Relaxed structures from a DFT study of the gas-phase reaction MoOF4 + cyclo[NHSiH2NHSiH2] → Mo(cyclo[NSiH2NHSiH2])(OH)F4; second reactant: a molecular model of a silazane ring of two Si, surface modeled: silicon nitride

They can include metastable forms and fragments. Learned potentials proposed many of the starting structures.

A free molecule (4 F, 6 H, 1 Mo, 2 N, 1 O and 2 Si atoms, singlet), relaxed in ωB97X-D3(BJ):
16
pbc="F F F"
Mo -0.395 0.081 1.687
F -2.234 0.17 1.595
F -0.516 1.944 1.661
F 1.267 0.41 2.416
F -0.713 -0.808 3.306
N 0.02 0.172 -0.112
Si 0.391 -1.04 -1.359
H 1.646 -1.781 -1.119
H -0.731 -1.954 -1.659
N 0.538 0.315 -2.44
H 0.755 0.37 -3.419
Si 0.183 1.524 -1.265
H -1.082 2.27 -1.439
H 1.283 2.443 -0.902
O -0.142 -1.749 1.158
H -0.269 -2.367 1.893

The reactants' complex (4 F, 6 H, 1 Mo, 2 N, 1 O and 2 Si atoms, singlet), relaxed in ωB97X-D3(BJ):
16
pbc="F F F"
Mo -1.912 0.498 0.191
F -1.426 0.942 1.928
F -1.988 0.149 -1.632
F -0.508 1.748 -0.309
F -3.273 1.717 0.135
O -2.645 -0.924 0.623
N 2.246 -0.032 -0.347
H 3.097 0.445 -0.586
Si 0.956 -0.598 -1.336
H 1.104 -1.976 -1.867
H 0.492 0.311 -2.394
N -0.059 -0.703 0.165
H -0.309 -1.656 0.414
Si 1.343 -0.056 1.119
H 1.729 -1.1 2.1
H 1.151 1.235 1.794

A free molecule (4 F, 6 H, 1 Mo, 2 N, 1 O and 2 Si atoms, singlet), relaxed in ωB97X-V:
16
pbc="F F F"
Mo -0.394 0.077 1.691
F -2.231 0.168 1.601
F -0.515 1.939 1.646
F 1.26 0.414 2.426
F -0.715 -0.809 3.308
N 0.021 0.165 -0.115
Si 0.392 -1.045 -1.371
H 1.647 -1.79 -1.133
H -0.73 -1.96 -1.674
N 0.538 0.319 -2.443
H 0.755 0.379 -3.422
Si 0.183 1.528 -1.263
H -1.083 2.276 -1.436
H 1.286 2.446 -0.899
O -0.141 -1.75 1.169
H -0.273 -2.355 1.914
